Relaxed surfaces of Ag3Tl5Na2Mg2Hg2S14 (C222)

Miller indices refer to the conventional cell with roughly a = 40.7 Å, b = 5.8 Å, c = 6.1 Å. A slab's termination, or an adsorbate's site, needn't be the most stable one. Unless it was free, the lattice is the bulk crystal's, which may come from another functional.

A (100) slab (3 Ag, 2 Hg, 2 Mg, 2 Na, 14 S and 5 Tl atoms), relaxed in r2SCAN with the first 18 atoms held:
28
Lattice="5.847 0 0 0 6.0812 0 0 0 35.0612" pbc="T T F"
S 4.444 1.48 11.781
S 1.403 4.601 11.781
Mg 0 0 13.151
Hg 2.924 3.041 13.168
S 1.462 1.405 14.541
S 4.385 4.676 14.541
Mg 2.924 0 15.932
Hg 0 3.041 15.915
S 4.326 1.48 17.301
S 1.521 4.601 17.301
Ag 0 0 18.704
Tl 2.924 3.041 18.779
S 1.37 1.571 20.173
S 4.477 4.51 20.173
Na 2.924 0 21.673
Tl 0 3.041 21.761
S 4.421 1.542 23.267
S 1.426 4.539 23.267
Na 0 0 7.976
S 1.72 1.718 8.959
S 4.127 4.364 8.959
Tl 0 3.041 10.217
Ag 2.924 0 10.344
Tl 2.924 3.041 24.672
Ag 0 0 24.814
S 1.756 1.285 26.132
S 4.091 4.796 26.132
Tl 0 3.041 27.102

A (100) slab (3 Ag, 2 Hg, 2 Mg, 2 Na, 14 S and 5 Tl atoms), relaxed in r2SCAN with the first 18 atoms held:
28
Lattice="5.847 0 0 0 6.0812 0 0 0 35.0612" pbc="T T F"
S 4.444 1.48 11.781
S 1.403 4.601 11.781
Mg 0 0 13.151
Hg 2.924 3.041 13.168
S 1.462 1.405 14.541
S 4.385 4.676 14.541
Mg 2.924 0 15.932
Hg 0 3.041 15.915
S 4.326 1.48 17.301
S 1.521 4.601 17.301
Ag 0 0 18.704
Tl 2.924 3.041 18.779
S 1.37 1.571 20.173
S 4.477 4.51 20.173
Na 2.924 0 21.673
Tl 0 3.041 21.761
S 4.421 1.542 23.267
S 1.426 4.539 23.267
Na 0 0 8.007
S 1.72 1.725 8.969
S 4.127 4.356 8.969
Tl 0 3.041 10.222
Ag 2.924 0 10.334
Tl 2.924 3.041 24.661
Ag 0 0 24.843
S 1.876 1.191 26.138
S 3.971 4.89 26.138
Tl 0 3.041 26.761

A (011) slab (15 Ag, 10 Hg, 10 Mg, 10 Na, 70 S and 25 Tl atoms), relaxed in r2SCAN with the first 28 atoms held:
140
Lattice="8.4362 0 0 0 40.6583 0 0 0 23.4524" pbc="T T F"
S 6.686 4.533 11.625
S 2.357 10.165 11.646
Ag 0.331 0 11.726
Tl 4.549 0 11.726
Tl 4.549 5.927 11.726
Ag 0.331 6.002 11.726
Hg 4.549 11.538 11.726
Mg 0.331 11.555 11.726
S 2.54 15.797 11.695
Na 0.331 17.296 11.726
Tl 4.549 17.384 11.726
S 2.481 21.768 11.715
S 6.618 21.768 11.737
Tl 4.549 23.274 11.726
Na 0.331 23.362 11.726
S 2.371 27.734 11.741
S 6.728 27.734 11.711
Mg 0.331 29.103 11.726
Hg 4.549 29.12 11.726
S 2.452 33.254 11.656
Ag 0.331 34.657 11.726
Tl 4.549 34.731 11.726
S 6.667 39.22 11.685
S 2.413 4.533 11.828
S 6.741 10.165 11.806
S 6.558 15.797 11.757
S 6.646 33.254 11.796
S 2.431 39.22 11.767
S 2.251 4.567 7.028
S 2.224 39.389 7.068
S 2.263 15.851 7.207
S 2.344 21.747 7.219
S 2.584 27.593 7.182
S 6.547 10.199 7.375
Na 4.412 17.399 7.404
Na 4.354 23.508 7.398
S 6.636 33.172 7.368
S 6.457 4.457 7.498
S 6.597 15.792 7.516
S 6.484 21.759 7.549
S 6.5 39.137 7.494
S 2.472 10.082 7.561
S 6.634 27.618 7.566
S 2.355 33.208 7.56
Tl 0.255 5.593 7.92
Ag 4.239 5.572 7.936
Ag 4.305 40.255 7.916
Hg 0.309 11.153 8.029
Mg 4.494 11.268 7.992
Tl 0.307 16.982 8.015
Tl 0.288 22.741 7.957
Hg 0.521 28.56 7.992
Mg 4.513 28.684 8.015
Ag 4.528 34.217 8.05
Tl 0.226 40.396 7.984
Tl 0.239 34.369 8.112
Na 2.44 37.861 9.329
Na 2.395 3.163 9.391
Ag 2.329 14.653 9.386
Ag 2.38 20.589 9.436
S 0.425 24.835 9.449
Hg 6.53 8.882 9.532
Ag 2.482 26.515 9.473
S 4.45 1.442 9.617
Tl 6.464 2.991 9.585
S 4.427 7.402 9.642
S 0.286 7.457 9.635
Mg 2.383 8.757 9.6
S 4.381 13.027 9.608
Tl 6.539 14.376 9.622
S 0.258 18.992 9.559
Tl 6.45 20.275 9.643
S 4.456 30.504 9.572
Mg 2.419 31.874 9.597
Hg 6.654 31.884 9.562
S 4.517 36.167 9.617
Tl 6.527 37.714 9.606
S 0.187 1.585 9.69
S 4.339 18.896 9.654
S 4.476 24.878 9.722
Tl 6.681 26.134 9.666
S 0.39 30.48 9.715
S 0.245 36.298 9.719
S 0.293 13.041 9.756
S 0.369 13.041 13.697
S 4.622 24.878 13.731
S 0.272 30.48 13.737
S 0.418 36.298 13.734
S 4.648 1.442 13.836
S 0.475 1.585 13.762
S 4.672 7.402 13.81
S 0.377 7.457 13.817
S 4.717 13.027 13.844
Tl 2.56 14.376 13.83
S 4.759 18.896 13.799
Tl 2.648 20.275 13.81
Tl 2.418 26.134 13.786
S 4.582 36.167 13.836
Tl 2.572 37.714 13.846
Tl 2.635 2.991 13.867
Mg 6.715 8.757 13.852
Hg 2.569 8.882 13.92
S 0.404 18.992 13.893
S 4.643 30.504 13.881
Hg 2.445 31.884 13.891
Mg 6.679 31.874 13.856
Ag 6.718 20.589 14.017
S 0.237 24.835 14.003
Ag 6.617 26.515 13.979
Na 6.704 3.163 14.061
Ag 6.77 14.653 14.066
Na 6.658 37.861 14.123
Tl 0.424 34.369 15.34
Hg 0.353 11.153 15.424
Tl 0.356 16.982 15.437
Mg 4.585 28.684 15.438
Ag 4.57 34.217 15.403
Tl 0.407 5.593 15.533
Ag 4.859 5.572 15.517
Mg 4.605 11.268 15.46
Tl 0.374 22.741 15.496
Hg 0.141 28.56 15.461
Ag 4.793 40.255 15.537
Tl 0.437 40.396 15.468
S 6.626 10.082 15.892
S 2.502 15.792 15.936
S 2.614 21.759 15.903
S 2.465 27.618 15.887
S 6.744 33.208 15.893
S 2.641 4.457 15.954
Na 4.686 17.399 16.048
S 2.599 39.137 15.959
S 2.552 10.199 16.077
Na 4.745 23.508 16.054
S 2.462 33.172 16.085
S 6.836 15.851 16.245
S 6.755 21.747 16.234
S 6.515 27.593 16.27
S 6.848 4.567 16.424
S 6.874 39.389 16.385

A (701) slab (15 Ag, 10 Hg, 10 Mg, 10 Na, 70 S and 25 Tl atoms), relaxed in r2SCAN with the first 28 atoms held:
140
Lattice="5.847 0 0 0 58.8659 0 0 0 23.5455" pbc="T T F"
S 4.477 41.573 11.61
Ag 0 43.724 11.633
S 4.326 45.764 11.641
Na 0 10.042 11.68
S 4.293 12.214 11.68
Tl 0 14.239 11.687
S 4.444 16.388 11.696
Mg 0 18.405 11.728
S 4.385 20.381 11.693
S 4.421 33.072 11.748
Tl 0 39.414 11.743
Hg 0 47.85 11.716
S 4.35 3.671 11.778
Tl 0 5.748 11.773
S 4.35 7.826 11.768
Hg 0 22.513 11.83
Tl 0 30.948 11.802
Ag 0 35.181 11.773
S 4.421 37.29 11.797
Mg 0 51.957 11.817
S 4.444 53.974 11.849
Na 0 1.454 11.866
S 4.326 24.599 11.905
Ag 0 26.638 11.913
S 4.477 28.789 11.935
S 4.385 49.981 11.852
Tl 0 56.123 11.858
S 4.293 58.149 11.865
S 4.604 37.14 7.08
S 4.478 12.123 7.243
S 4.527 28.686 7.175
S 4.336 3.476 7.296
S 4.144 53.824 7.297
Na 0.041 5.635 7.416
S 4.349 16.077 7.447
S 4.305 41.458 7.408
S 4.312 7.897 7.496
S 4.155 20.385 7.543
S 4.322 32.939 7.523
Na 5.844 55.866 7.539
S 4.35 24.512 7.613
S 4.343 45.742 7.619
S 4.321 49.713 7.578
S 4.318 58.154 7.628
Ag 5.4 39.271 7.874
Tl 5.485 10.036 8.031
Mg 5.548 14.135 8.045
Hg 5.288 18.331 8.034
Ag 5.427 30.764 7.987
Tl 5.547 35.112 7.995
Tl 5.421 1.48 8.107
Tl 5.557 26.7 8.063
Hg 5.428 43.531 8.089
Mg 5.531 47.703 8.116
Tl 5.376 51.921 8.124
Ag 5.418 22.351 8.202
Na 3.066 37.326 9.344
Ag 3.123 12.126 9.391
Ag 3.148 3.575 9.488
S 1.652 9.98 9.531
Hg 2.906 16.373 9.493
Na 3.096 28.784 9.536
Tl 2.938 41.431 9.539
Tl 2.913 7.696 9.642
S 1.498 14.104 9.608
Mg 2.948 20.382 9.628
S 1.396 39.417 9.597
S 1.588 43.646 9.633
Mg 2.946 45.663 9.589
S 1.517 47.696 9.636
Ag 3.234 53.966 9.622
S 1.577 1.467 9.657
S 1.513 5.589 9.685
S 1.437 18.396 9.747
Tl 2.941 24.464 9.726
S 1.427 30.872 9.68
Tl 2.92 32.921 9.664
S 1.552 35.088 9.724
Tl 2.855 58.067 9.709
S 1.505 22.357 9.762
S 1.503 26.577 9.83
Hg 2.9 49.836 9.752
S 1.419 51.971 9.792
S 1.514 55.949 9.788
S 1.503 43.786 13.715
Tl 2.855 12.295 13.837
S 1.514 14.413 13.758
S 1.419 18.391 13.753
Hg 2.9 20.526 13.793
S 1.552 35.275 13.822
Tl 2.941 45.899 13.819
S 1.505 48.005 13.783
S 1.437 51.967 13.799
Tl 2.913 3.8 13.904
S 1.513 5.907 13.861
S 1.577 10.029 13.888
Ag 3.234 16.397 13.924
S 1.517 22.667 13.909
S 1.588 26.716 13.912
S 1.396 30.946 13.949
Tl 2.92 37.441 13.882
S 1.427 39.49 13.865
Mg 2.948 49.98 13.917
S 1.498 56.259 13.937
S 1.652 1.517 14.015
Mg 2.946 24.699 13.956
Tl 2.938 28.932 14.006
Na 3.096 41.579 14.01
Ag 3.148 7.922 14.057
Hg 2.906 53.989 14.052
Na 3.066 33.037 14.202
Ag 3.123 58.236 14.154
Ag 5.418 48.011 15.344
Tl 5.421 10.017 15.439
Tl 5.376 18.441 15.422
Mg 5.531 22.66 15.429
Tl 5.485 1.46 15.515
Hg 5.428 26.831 15.457
Tl 5.557 43.662 15.482
Hg 5.288 52.032 15.512
Mg 5.548 56.228 15.501
Tl 5.547 35.25 15.551
Ag 5.427 39.598 15.558
Ag 5.4 31.091 15.672
S 4.318 12.208 15.917
S 4.343 24.62 15.926
S 4.35 45.85 15.932
S 4.312 3.6 16.05
Na 5.844 14.496 16.006
S 4.321 20.649 15.968
S 4.322 37.423 16.022
S 4.155 49.977 16.003
Na 0.041 5.861 16.13
S 4.305 28.905 16.138
S 4.349 54.286 16.099
S 4.336 8.021 16.25
S 4.144 16.538 16.248
S 4.478 58.24 16.302
S 4.527 41.676 16.37
S 4.604 33.223 16.465

A (601) slab (9 Ag, 6 Hg, 6 Mg, 6 Na, 42 S and 15 Tl atoms), relaxed in r2SCAN with the first 31 atoms held:
84
Lattice="5.847 0 0 -2.9235 27.315 0 0 0 28.21" pbc="T T F"
Ag 2.924 26.91 11.748
S 4.477 1.738 11.936
Tl 0 3.901 11.97
S 4.421 6.023 12.079
Ag 0 8.123 12.265
S 4.421 10.224 12.452
Tl 0 12.346 12.561
S -1.37 14.509 12.595
Ag 0 16.652 12.783
S -1.521 18.685 12.948
Hg 0 20.759 13.183
S -1.462 22.873 13.483
Mg 0 24.847 13.6
S -1.403 26.855 13.787
Tl 2.924 1.681 13.961
S 1.37 3.701 14.124
Na 2.924 5.866 14.291
S 1.426 8.083 14.374
Tl 2.924 10.154 14.528
S 1.426 12.226 14.683
Na 2.924 14.442 14.766
S 1.37 16.608 14.933
Tl 2.924 18.627 15.096
S 1.521 20.769 15.27
Mg 2.924 22.777 15.457
S 1.462 24.75 15.574
Hg 2.924 26.865 15.874
S 4.326 1.624 16.109
Ag 0 3.657 16.274
S 4.477 5.799 16.462
Tl 0 7.962 16.496
S 4.566 1.927 7.199
S 1.597 24.907 7.424
S 4.64 10.401 7.738
S 4.378 6.151 7.873
Tl 2.553 27.123 7.914
Ag -0.38 3.918 8.174
S -1.507 14.66 8.403
Tl -0.284 8.306 8.497
Ag -0.408 12.451 8.716
S -1.5 18.94 8.965
Hg -0.449 16.724 9.229
S -1.513 22.829 9.179
Tl -0.031 24.872 9.304
Na 3.082 1.861 9.5
Mg -0.259 20.84 9.615
S -1.428 26.997 9.663
S 1.455 3.966 9.882
Tl 2.937 6.015 9.965
Na 3.071 10.432 9.984
S 1.568 8.165 10.24
S 1.424 12.491 10.452
Tl 2.944 14.537 10.501
S 1.585 16.706 10.795
Mg 2.911 18.762 10.907
S 1.554 20.792 11.152
Hg 2.986 23.083 11.271
S 1.333 24.948 11.574
S 4.446 10.078 16.649
Ag 0.237 12.084 16.94
S -1.367 14.243 16.999
Tl -0.059 16.495 17.066
S -1.427 18.62 17.185
Ag 0.345 20.506 17.491
S -1.506 22.559 17.469
Hg -0.023 24.64 17.678
S -1.432 26.802 17.977
Mg 2.92 1.472 18.122
S 1.59 3.544 18.262
Tl 2.982 5.716 18.536
Tl 2.466 14.139 18.516
S 1.584 7.895 18.635
Na 3.162 10.188 19.011
Tl 2.459 22.416 19.123
S 1.348 12.105 19.19
S 1.32 16.262 19.199
Na 2.896 18.462 19.414
Mg 2.565 26.608 19.454
Hg 5.459 3.296 19.766
S 1.197 20.506 19.841
Ag 0.015 6.734 19.925
S 1.372 24.586 19.858
S 4.252 1.194 20.14
S 4.213 5.296 20.745
